Relaxed point defects in Ca5In2Sb6 (Pbam)

Each is one defect in a periodic cell, named by the atoms that it adds and removes. Nearby atoms may have rearranged, and its site needn't be the most stable one. Unless it was free, the lattice is the bulk crystal's, which may come from another functional.

Sb in place of one In atom (Ca60In23Sb73, charge +2), relaxed in r2SCAN+rVV10:
156
Lattice="12.0851 0 13.693 -12.0851 0 13.693 12.0851 -14.2334 0" pbc="T T T"
In 10.098 -10.14 2.275
Sb 7.869 -8.405 2.282
Sb 4.227 -5.786 2.282
In 1.979 -4.066 2.281
Sb 10.136 -11.787 4.556
Ca 7.131 -10.633 4.556
Sb 4.072 -9.535 4.575
Ca 9.935 -7.362 4.618
Ca 6.031 -7.11 4.567
Ca 2.134 -6.886 4.561
Sb 8.013 -4.7 4.566
Ca 4.95 -3.581 4.562
Sb 1.969 -2.413 4.57
Ca 0 0.001 4.562
Sb 6.504 -12.857 6.831
Sb 13.9 -12.895 6.841
In 4.065 -11.199 6.847
Sb 7.852 -8.446 6.846
Sb 4.225 -5.785 6.846
Sb -0.453 -5.742 6.846
In 8.016 -3.028 6.847
Sb 5.595 -1.354 6.844
Sb -1.819 -1.316 6.843
In 10.101 -10.165 6.857
Sb 12.532 -8.493 6.868
In 1.974 -4.071 6.853
Ca 12.086 -14.224 9.121
Ca 3.913 -13.999 9.138
Ca 15.996 -13.991 9.117
Sb 10.116 -11.814 9.133
Ca 1.091 -10.716 9.107
Ca 13.175 -10.715 9.149
Ca 7.128 -10.643 9.13
Sb 4.07 -9.541 9.125
Sb 16.156 -9.538 9.14
Ca 9.94 -7.337 9.141
Ca 6.046 -7.119 9.113
Ca 2.144 -6.914 9.102
Sb -4.072 -4.688 9.124
Sb 8.011 -4.689 9.124
Ca 4.965 -3.575 9.112
Ca -1.094 -3.515 9.126
Ca 10.989 -3.515 9.131
Sb 1.972 -2.41 9.149
Ca -3.911 -0.214 9.124
Ca 8.175 -0.206 9.129
Sb 13.915 -12.956 11.434
Sb 1.817 -12.9 11.414
Sb 6.49 -12.862 11.402
Sb 18.587 -12.851 11.415
In 4.067 -11.183 11.411
In 16.148 -11.192 11.417
In 10.106 -10.152 11.404
Sb 0.445 -8.492 11.389
Sb 12.529 -8.473 11.416
Sb 7.853 -8.439 11.406
Sb -0.453 -5.754 11.411
Sb 4.242 -5.779 11.4
Sb 11.632 -5.743 11.402
In 1.97 -4.127 11.379
In -4.068 -3.031 11.404
In 8.02 -3.033 11.404
Sb -6.494 -1.36 11.418
Sb -1.818 -1.297 11.408
Sb 5.593 -1.337 11.395
Sb 10.267 -1.315 11.41
Ca 6.059 -7.114 13.643
Ca 2.154 -6.943 13.605
Ca -1.142 -3.491 13.638
Ca 5.02 -3.541 13.633
Sb 1.99 -2.36 13.624
Ca 12.057 -14.189 13.722
Ca 3.907 -14.012 13.694
Ca 16.056 -13.93 13.718
Sb -1.954 -11.788 13.692
Sb 10.103 -11.787 13.695
Ca 1.095 -10.695 13.696
Ca 13.175 -10.694 13.697
Ca 7.127 -10.644 13.691
Ca 19.216 -10.629 13.698
Sb 4.077 -9.528 13.701
Sb 16.157 -9.532 13.691
Ca -2.142 -7.352 13.653
Ca 9.956 -7.333 13.689
Ca 14.218 -6.883 13.696
Sb -4.072 -4.696 13.688
Sb 8.011 -4.692 13.69
Ca -7.135 -3.583 13.693
Ca 11.003 -3.52 13.689
Sb 14.054 -2.414 13.684
Ca -3.918 -0.211 13.693
Ca 8.193 -0.21 13.691
Ca -12.085 0.001 13.691
Sb 1.813 -12.9 15.973
Sb 6.493 -12.859 15.97
Sb 13.912 -12.906 15.976
Sb 18.576 -12.869 15.971
In 4.066 -11.19 15.977
In 16.153 -11.166 15.979
In 10.09 -10.133 15.972
Sb 12.521 -8.469 15.978
Sb 0.453 -8.374 15.977
Sb 7.823 -8.407 15.971
Sb -0.514 -5.66 15.985
Sb 4.164 -5.71 15.965
Sb 11.634 -5.738 15.968
Sb 1.938 -4.006 15.967
In -4.072 -3.047 15.974
In 8.027 -3.038 15.969
Sb -6.484 -1.359 15.979
Sb 5.588 -1.37 15.975
Sb -1.794 -1.349 15.977
Sb 10.266 -1.318 15.972
Ca 12.059 -14.19 18.233
Ca 16.058 -13.934 18.23
Sb 10.103 -11.787 18.248
Ca 1.095 -10.695 18.248
Sb 8.008 -4.694 18.247
Ca 8.194 -0.211 18.25
Ca 3.907 -14.009 18.257
Ca 13.174 -10.695 18.257
Ca 7.128 -10.641 18.256
Sb 4.076 -9.528 18.253
Ca 9.956 -7.332 18.253
Ca 6.053 -7.113 18.297
Ca 2.144 -6.941 18.333
Ca -1.143 -3.492 18.321
Ca 5.016 -3.546 18.308
Ca 11.002 -3.52 18.254
Sb 1.984 -2.37 18.314
Ca -3.917 -0.206 18.256
Sb 13.917 -12.959 20.517
Sb 6.489 -12.856 20.539
In 4.065 -11.177 20.545
In 10.105 -10.149 20.537
Sb 12.529 -8.474 20.536
Sb 7.853 -8.433 20.539
Sb -0.458 -5.758 20.542
Sb 4.238 -5.784 20.541
In 8.02 -3.036 20.534
Sb -1.819 -1.295 20.542
In 1.965 -4.132 20.566
Sb 5.59 -1.344 20.554
Ca 12.085 -14.224 22.829
Sb 10.118 -11.811 22.809
Ca 7.132 -10.636 22.818
Ca 9.943 -7.334 22.807
Ca 6.045 -7.115 22.832
Ca 2.141 -6.912 22.847
Ca 4.963 -3.579 22.831
Sb 1.97 -2.411 22.793
In 10.097 -10.161 25.085
Sb 7.857 -8.435 25.103
Sb 4.225 -5.786 25.102
In 1.975 -4.071 25.093
Ca 6.034 -7.107 27.382

One Ca vacancy (Ca59In24Sb72, charge -2), relaxed in r2SCAN+rVV10:
155
Lattice="12.0851 0 13.693 -12.0851 0 13.693 12.0851 -14.2334 0" pbc="T T T"
In 10.135 -10.114 2.301
Sb 7.843 -8.433 2.28
Sb 4.219 -5.786 2.28
In 1.969 -4.061 2.285
Ca 7.13 -10.639 4.546
Ca 12.085 -14.216 4.556
Sb 10.099 -11.817 4.56
Sb 4.069 -9.53 4.572
Ca 9.964 -7.342 4.55
Ca 6.041 -7.113 4.562
Ca 2.128 -6.884 4.571
Sb 8.002 -4.69 4.564
Ca 4.946 -3.585 4.57
Sb 1.963 -2.412 4.576
Sb 13.896 -12.89 6.843
Sb 6.496 -12.847 6.841
In 10.119 -10.16 6.84
Sb 12.552 -8.478 6.849
Sb 7.861 -8.447 6.84
Sb 4.21 -5.794 6.83
Sb -0.453 -5.75 6.823
In 8.016 -3.028 6.837
Sb -1.818 -1.312 6.842
Sb 5.589 -1.34 6.837
In 4.065 -11.173 6.866
In 1.969 -4.05 6.88
Ca 15.972 -14.03 9.13
Sb 10.121 -11.81 9.129
Ca 13.17 -10.696 9.128
Ca 7.127 -10.632 9.135
Sb 16.153 -9.532 9.131
Ca 9.943 -7.333 9.124
Ca 6.037 -7.103 9.115
Sb 8.023 -4.686 9.111
Ca 4.955 -3.57 9.097
Ca -1.09 -3.535 9.126
Ca 10.997 -3.521 9.125
Ca -3.903 -0.215 9.123
Ca 8.164 -0.216 9.126
Ca 0.005 -0.013 9.126
Ca 3.897 -13.99 9.15
Ca 1.066 -10.666 9.179
Sb 4.074 -9.535 9.156
Ca 2.143 -6.875 9.192
Sb 1.955 -2.448 9.196
Sb 1.814 -12.899 11.421
Sb 6.501 -12.883 11.397
Sb 13.895 -12.899 11.411
Sb 18.571 -12.864 11.407
In 16.154 -11.188 11.414
In 10.093 -10.149 11.41
Sb 12.532 -8.477 11.421
Sb 7.85 -8.428 11.414
Sb -0.486 -5.741 11.368
Sb 4.326 -5.704 11.353
Sb 11.624 -5.745 11.413
In -4.072 -3.045 11.413
In 8.001 -3.048 11.409
Sb -6.504 -1.371 11.42
Sb 5.577 -1.372 11.413
Sb -1.828 -1.318 11.409
Sb 10.258 -1.32 11.409
In 4.079 -11.186 11.45
Sb 0.442 -8.438 11.467
In 1.979 -4.182 11.491
Ca -0.013 -14.197 13.695
Ca 3.904 -13.988 13.698
Ca 15.984 -14.03 13.697
Sb -1.98 -11.773 13.69
Sb 10.105 -11.806 13.691
Ca 13.163 -10.704 13.697
Ca 1.075 -10.616 13.7
Ca 7.087 -10.633 13.691
Ca 19.222 -10.635 13.691
Sb 4.022 -9.524 13.699
Sb 16.15 -9.532 13.698
Ca -2.065 -7.352 13.69
Ca 9.918 -7.328 13.691
Ca -6.037 -7.117 13.693
Ca 5.927 -7.101 13.693
Ca 14.215 -6.887 13.697
Sb -4.072 -4.704 13.689
Sb 7.999 -4.704 13.69
Ca -7.135 -3.582 13.696
Ca -1.067 -3.553 13.691
Ca 4.922 -3.604 13.697
Ca 10.982 -3.514 13.691
Sb 1.959 -2.423 13.698
Sb 14.04 -2.404 13.696
Ca -3.909 -0.218 13.69
Ca 8.179 -0.195 13.69
Ca -0.007 -0.005 13.694
In 4.078 -11.187 15.948
Sb 0.437 -8.441 15.944
In 1.979 -4.186 15.902
Sb 1.814 -12.9 15.974
Sb 6.502 -12.883 15.976
Sb 13.895 -12.898 15.98
Sb 18.573 -12.862 15.967
In 16.154 -11.188 15.982
In 10.093 -10.147 15.97
Sb 12.533 -8.477 15.98
Sb 7.848 -8.428 15.97
Sb -0.488 -5.741 16.004
Sb 4.327 -5.706 16.039
Sb 11.626 -5.745 15.962
In -4.072 -3.046 15.967
In 8.001 -3.048 15.972
Sb -6.504 -1.371 15.982
Sb 5.578 -1.371 15.988
Sb -1.829 -1.318 15.974
Sb 10.258 -1.32 15.976
Ca 3.896 -13.99 18.246
Sb 10.121 -11.809 18.25
Ca 1.066 -10.667 18.218
Ca 7.127 -10.632 18.248
Sb 4.073 -9.534 18.241
Ca 2.143 -6.875 18.206
Sb 1.955 -2.45 18.196
Ca 15.971 -14.03 18.266
Ca 13.17 -10.696 18.266
Ca 9.942 -7.333 18.256
Ca 6.037 -7.103 18.273
Sb 8.024 -4.686 18.27
Ca 4.954 -3.57 18.294
Ca -1.09 -3.536 18.255
Ca 10.997 -3.521 18.256
Ca -3.903 -0.215 18.256
Ca 8.164 -0.216 18.255
Ca 0.006 -0.012 18.262
Sb 6.498 -12.846 20.532
In 4.065 -11.174 20.53
In 10.12 -10.16 20.54
Sb 7.861 -8.448 20.544
Sb -0.453 -5.75 20.55
In 1.969 -4.049 20.515
In 8.016 -3.028 20.544
Sb -1.818 -1.311 20.542
Sb 13.896 -12.889 20.55
Sb 12.553 -8.476 20.554
Sb 4.209 -5.794 20.561
Sb 5.589 -1.341 20.563
Ca 12.085 -14.216 22.834
Sb 10.1 -11.817 22.82
Ca 7.131 -10.639 22.838
Ca 9.963 -7.342 22.829
Ca 6.041 -7.114 22.825
Ca 2.128 -6.886 22.823
Sb 8.001 -4.69 22.815
Ca 4.946 -3.585 22.822
Sb 1.963 -2.411 22.819
In 10.139 -10.112 25.079
Sb 7.845 -8.433 25.104
Sb 4.219 -5.785 25.11
In 1.969 -4.062 25.108

One Sb vacancy (Ca60In24Sb71, charge -1), relaxed in r2SCAN+rVV10:
155
Lattice="12.0851 0 13.693 -12.0851 0 13.693 12.0851 -14.2334 0" pbc="T T T"
Sb 10.094 -11.82 0.093
Ca 6.081 -7.142 0.058
Sb 7.95 -8.518 2.28
Sb 4.211 -5.796 2.284
In 1.965 -4.076 2.286
Sb 10.094 -11.822 4.477
Ca 7.178 -10.646 4.519
Ca 9.982 -7.351 4.501
Ca 6.081 -7.144 4.505
Sb 4.081 -9.544 4.572
Ca 2.139 -6.906 4.576
Ca 4.958 -3.605 4.566
Sb 1.959 -2.431 4.575
Ca -0.032 -0.009 4.577
Sb 12.523 -8.472 6.718
Sb 6.502 -12.861 6.839
Sb 13.892 -12.911 6.832
In 10.105 -10.218 6.788
Sb 7.869 -8.45 6.835
Sb -0.458 -5.762 6.848
Sb 4.23 -5.812 6.845
In 1.977 -4.094 6.85
In 8.042 -3.065 6.821
Sb 5.613 -1.368 6.848
In 4.073 -11.187 6.863
Sb -1.823 -1.342 6.855
Ca 15.993 -14.013 9.118
Sb 10.117 -11.812 9.126
Ca 13.161 -10.696 9.078
Ca 7.134 -10.641 9.121
Ca 9.936 -7.354 9.105
Ca 6.043 -7.127 9.122
Sb 8.005 -4.705 9.115
Ca 4.953 -3.588 9.126
Ca -1.088 -3.535 9.132
Ca 10.996 -3.535 9.124
Sb 1.969 -2.424 9.123
Ca -3.904 -0.226 9.144
Ca 8.182 -0.226 9.104
Ca -0.008 -0.007 9.137
Ca 3.907 -14.011 9.151
Ca 1.074 -10.695 9.182
Sb 4.066 -9.537 9.152
Ca 2.126 -6.902 9.177
Sb 1.805 -12.908 11.43
Sb 6.465 -12.85 11.409
Sb 13.9 -12.889 11.392
Sb 18.59 -12.861 11.405
In 16.161 -11.184 11.407
In 10.105 -10.159 11.404
Sb 12.539 -8.489 11.381
Sb 7.845 -8.446 11.419
Sb 4.225 -5.784 11.416
Sb 11.627 -5.764 11.396
Sb -0.46 -5.746 11.413
In 1.964 -4.063 11.415
In -4.045 -3.064 11.427
In 8.01 -3.046 11.395
Sb -6.475 -1.37 11.424
Sb -1.792 -1.365 11.433
Sb 5.591 -1.357 11.406
Sb 10.261 -1.336 11.397
In 4.029 -11.162 11.454
Sb 0.442 -8.479 11.551
Ca 3.897 -14.044 13.686
Ca 16.002 -13.994 13.689
Sb 10.11 -11.808 13.686
Ca 13.175 -10.708 13.687
Ca 7.108 -10.644 13.702
Ca 19.263 -10.647 13.737
Sb 16.167 -9.542 13.699
Ca 9.938 -7.339 13.689
Ca 6.026 -7.111 13.705
Ca 14.226 -6.905 13.687
Sb -4.059 -4.706 13.71
Sb 8.011 -4.7 13.678
Ca -7.127 -3.607 13.696
Ca 4.964 -3.567 13.688
Ca 10.993 -3.538 13.682
Sb 1.989 -2.39 13.683
Sb 14.045 -2.431 13.69
Ca -3.903 -0.216 13.669
Ca 8.184 -0.208 13.684
Ca 0.001 0.001 13.686
Ca 12.054 -0.007 13.681
Ca 1.036 -10.762 13.789
Sb 4 -9.514 13.758
Ca -2.103 -7.347 13.752
Ca 2.126 -6.793 13.754
Ca -1.033 -3.603 13.851
Sb 1.84 -12.997 15.978
Sb 6.504 -12.878 15.97
Sb 13.896 -12.908 15.977
Sb 18.569 -12.883 15.97
In 4.064 -11.24 15.983
In 16.154 -11.197 15.981
In 10.102 -10.165 15.973
In -1.467 -9.94 15.978
Sb 12.531 -8.485 15.98
Sb 7.852 -8.445 15.973
Sb -0.138 -6 15.971
Sb 11.619 -5.753 15.969
Sb 4.291 -5.715 15.977
In 1.96 -4.031 15.976
In 8 -3.054 15.972
In -4.067 -3.026 15.97
Sb -6.502 -1.37 15.981
Sb 5.578 -1.373 15.981
Sb -1.851 -1.253 15.972
Sb 10.263 -1.349 15.973
Ca -1.036 -3.599 18.091
Ca 1.034 -10.76 18.167
Ca 7.108 -10.642 18.246
Sb 3.999 -9.513 18.206
Ca 6.025 -7.112 18.245
Ca 2.12 -6.791 18.196
Sb -4.061 -4.706 18.23
Ca 3.897 -14.046 18.272
Ca 16.001 -13.996 18.268
Sb 10.11 -11.807 18.261
Ca 13.175 -10.709 18.268
Ca 9.939 -7.339 18.257
Sb 8.011 -4.701 18.264
Ca 4.963 -3.566 18.268
Ca 10.993 -3.539 18.264
Sb 1.988 -2.39 18.271
Ca -3.903 -0.217 18.274
Ca 8.184 -0.212 18.26
Ca 0 0 18.261
Sb 6.466 -12.848 20.528
In 4.029 -11.163 20.51
In 10.105 -10.159 20.542
Sb 7.846 -8.446 20.53
Sb 4.222 -5.785 20.536
Sb -0.467 -5.741 20.523
In 1.963 -4.061 20.54
In 8.009 -3.049 20.549
Sb -1.789 -1.367 20.512
Sb 13.9 -12.896 20.562
Sb 12.539 -8.49 20.581
Sb 5.591 -1.357 20.561
Sb 10.116 -11.812 22.822
Ca 7.135 -10.641 22.827
Sb 4.066 -9.536 22.811
Ca 9.937 -7.358 22.841
Ca 6.043 -7.127 22.828
Ca 2.126 -6.899 22.78
Sb 8.007 -4.707 22.828
Ca 4.953 -3.589 22.828
Sb 1.97 -2.424 22.835
Ca -0.008 -0.006 22.814
Sb 7.871 -8.453 25.114
Sb 4.231 -5.81 25.107
In 1.978 -4.094 25.108
In 10.108 -10.222 25.162
